Relaxed surfaces of Gd2Ni3Si (R-3m)

Miller indices refer to the conventional cell with roughly a = 5.3 Å, c = 11.6 Å. A slab's termination, or an adsorbate's site, needn't be the most stable one. Unless it was free, the lattice is the bulk crystal's, which may come from another functional.

A (01-15) slab (16 Gd, 24 Ni and 8 Si atoms), relaxed in r2SCAN:
48
Lattice="8.9087 0 0 -3.0594 9.9663 0 0 0 23.8116" pbc="T T F"
Ni 1.846 3.277 8.118
Gd 6.477 1.994 8.321
Gd 4.934 6.88 8.364
Gd 3.159 0.892 8.623
Gd 1.56 5.965 8.599
Si 4.066 3.936 8.816
Si 2.741 8.997 8.894
Ni 0.382 1.478 9.046
Ni -0.408 3.938 9.043
Ni -1.235 6.409 9.115
Ni -1.955 8.886 9.118
Ni 6.178 4.55 9.728
Ni 4.738 9.634 9.788
Gd 1.819 3.27 10.636
Gd 0.318 8.248 10.568
Ni 4.714 2.702 10.737
Ni 3.922 5.334 10.728
Ni 3.193 7.677 10.74
Ni 5.428 0.361 10.753
Si 1.119 0.336 10.991
Si -0.397 5.293 10.987
Gd 7.708 2.342 11.204
Gd 6.213 7.321 11.236
Ni 3.182 0.919 11.909
Ni 1.657 5.963 11.903
Gd 6.04 4.541 12.607
Gd 4.476 9.527 12.576
Si 5.237 1.588 12.824
Si 3.721 6.546 12.82
Ni 0.917 1.548 13.084
Ni 0.126 4.18 13.075
Ni -0.588 6.521 13.058
Ni -1.413 9.171 13.071
Gd 3.021 3.612 13.176
Gd 1.462 8.6 13.243
Ni 5.951 7.214 14.023
Ni 7.57 2.332 14.084
Ni 6.075 0.472 14.696
Ni 3.735 7.962 14.693
Ni 5.247 2.944 14.769
Ni 4.457 5.404 14.765
Si -0.961 7.851 14.918
Si 0.774 2.946 14.996
Gd 3.279 0.917 15.212
Gd 1.681 5.99 15.188
Gd 8.814 0.002 15.448
Gd 7.272 4.888 15.49
Ni 2.995 3.605 15.693

A (01-15) slab with H added as an adsorbate (16 Gd, 1 H, 24 Ni and 8 Si atoms), relaxed in r2SCAN with the first 25 atoms held:
49
Lattice="8.9087 0 0 -3.0594 9.9663 0 0 0 23.8116" pbc="T T F"
Ni 1.846 3.277 6.868
Gd 6.477 1.994 7.071
Gd 4.934 6.88 7.114
Gd 1.56 5.965 7.349
Gd 3.159 0.892 7.373
Si 4.066 3.936 7.566
Si 2.741 8.997 7.644
Ni 0.382 1.478 7.796
Ni -0.408 3.938 7.793
Ni -1.235 6.409 7.865
Ni -1.955 8.886 7.868
Ni 6.178 4.55 8.478
Ni 4.738 9.634 8.538
Gd 0.318 8.248 9.318
Gd 1.819 3.27 9.386
Ni 5.428 0.361 9.503
Ni 4.714 2.702 9.487
Ni 3.922 5.334 9.478
Ni 3.193 7.677 9.49
Si 1.119 0.336 9.741
Si -0.397 5.293 9.737
Gd 7.708 2.342 9.954
Gd 6.213 7.321 9.986
Ni 3.182 0.919 10.659
Ni 1.657 5.963 10.653
Gd 4.487 9.531 11.309
Gd 6.045 4.542 11.354
Si 5.236 1.584 11.577
Si 3.72 6.547 11.574
Ni 0.923 1.546 11.833
Ni 0.123 4.178 11.825
Ni -0.587 6.525 11.801
Ni -1.402 9.168 11.816
Gd 3.028 3.615 11.917
Gd 1.464 8.6 12.015
Ni 7.576 2.312 12.834
Ni 5.952 7.233 12.78
Ni 6.08 0.494 13.476
Ni 5.251 2.938 13.52
Ni 4.452 5.417 13.518
Ni 3.752 7.942 13.472
Si 0.777 2.952 13.738
Si -0.947 7.843 13.665
Gd 1.643 5.947 13.934
Gd 3.241 0.939 13.961
H 2.588 8.97 14.08
Gd 7.246 4.876 14.242
Gd 5.789 9.965 14.174
Ni 2.999 3.608 14.437

A (01-15) slab with H added as an adsorbate (16 Gd, 1 H, 24 Ni and 8 Si atoms, net moment 0.3 μB), relaxed in r2SCAN with the first 25 atoms held:
49
Lattice="8.9087 0 0 -3.0594 9.9663 0 0 0 23.8116" pbc="T T F"
Ni 1.846 3.277 6.868
Gd 6.477 1.994 7.071
Gd 4.934 6.88 7.114
Gd 1.56 5.965 7.349
Gd 3.159 0.892 7.373
Si 4.066 3.936 7.566
Si 2.741 8.997 7.644
Ni 0.382 1.478 7.796
Ni -0.408 3.938 7.793
Ni -1.235 6.409 7.865
Ni -1.955 8.886 7.868
Ni 6.178 4.55 8.478
Ni 4.738 9.634 8.538
Gd 0.318 8.248 9.318
Gd 1.819 3.27 9.386
Ni 5.428 0.361 9.503
Ni 4.714 2.702 9.487
Ni 3.922 5.334 9.478
Ni 3.193 7.677 9.49
Si 1.119 0.336 9.741
Si -0.397 5.293 9.737
Gd 7.708 2.342 9.954
Gd 6.213 7.321 9.986
Ni 3.182 0.919 10.659
Ni 1.657 5.963 10.653
Gd 4.472 9.527 11.323
Gd 6.053 4.538 11.399
Si 5.232 1.583 11.573
Si 3.727 6.546 11.577
Ni 0.917 1.543 11.813
Ni 0.126 4.179 11.833
Ni -0.59 6.515 11.825
Ni -1.42 9.175 11.79
Gd 3.022 3.63 11.923
Gd 1.463 8.57 11.998
Ni 7.558 2.322 12.838
Ni 5.914 7.209 12.772
Ni 6.072 0.458 13.445
Ni 5.245 2.933 13.526
Ni 4.439 5.391 13.531
Ni 3.709 7.958 13.454
Si -1.006 7.897 13.625
Si 0.779 2.899 13.705
Gd 3.268 0.902 13.929
Gd 1.623 5.961 14.081
Gd 5.727 9.963 14.206
Gd 7.341 4.937 14.312
Ni 2.993 3.568 14.43
H 0.072 5.547 15.585

A (01-15) slab with CH3 added as an adsorbate (1 C, 16 Gd, 3 H, 24 Ni and 8 Si atoms, net moment 0.3 μB), relaxed in r2SCAN with the first 25 atoms held:
52
Lattice="8.9087 0 0 -3.0594 9.9663 0 0 0 23.8116" pbc="T T F"
Ni 1.846 3.277 6.868
Gd 6.477 1.994 7.071
Gd 4.934 6.88 7.114
Gd 1.56 5.965 7.349
Gd 3.159 0.892 7.373
Si 4.066 3.936 7.566
Si 2.741 8.997 7.644
Ni 0.382 1.478 7.796
Ni -0.408 3.938 7.793
Ni -1.235 6.409 7.865
Ni -1.955 8.886 7.868
Ni 6.178 4.55 8.478
Ni 4.738 9.634 8.538
Gd 0.318 8.248 9.318
Gd 1.819 3.27 9.386
Ni 5.428 0.361 9.503
Ni 4.714 2.702 9.487
Ni 3.922 5.334 9.478
Ni 3.193 7.677 9.49
Si 1.119 0.336 9.741
Si -0.397 5.293 9.737
Gd 7.708 2.342 9.954
Gd 6.213 7.321 9.986
Ni 3.182 0.919 10.659
Ni 1.657 5.963 10.653
Gd 4.47 9.526 11.324
Gd 6.056 4.539 11.403
Si 5.233 1.583 11.573
Si 3.729 6.546 11.58
Ni 0.917 1.543 11.808
Ni 0.126 4.179 11.832
Ni -0.59 6.514 11.824
Ni -1.421 9.177 11.784
Gd 3.027 3.633 11.922
Gd 1.464 8.565 12.005
Ni 7.557 2.32 12.84
Ni 5.907 7.211 12.773
Ni 6.07 0.457 13.448
Ni 5.248 2.935 13.528
Ni 4.434 5.39 13.538
Ni 3.698 7.953 13.461
Si -1.013 7.905 13.615
Si 0.781 2.891 13.697
Gd 3.263 0.903 13.924
Gd 1.602 5.945 14.092
Gd 5.723 9.962 14.204
Gd 7.353 4.948 14.323
Ni 2.992 3.564 14.427
C 0.028 5.558 16.171
H -0.062 4.562 16.634
H -0.798 6.179 16.558
H 0.914 5.996 16.659
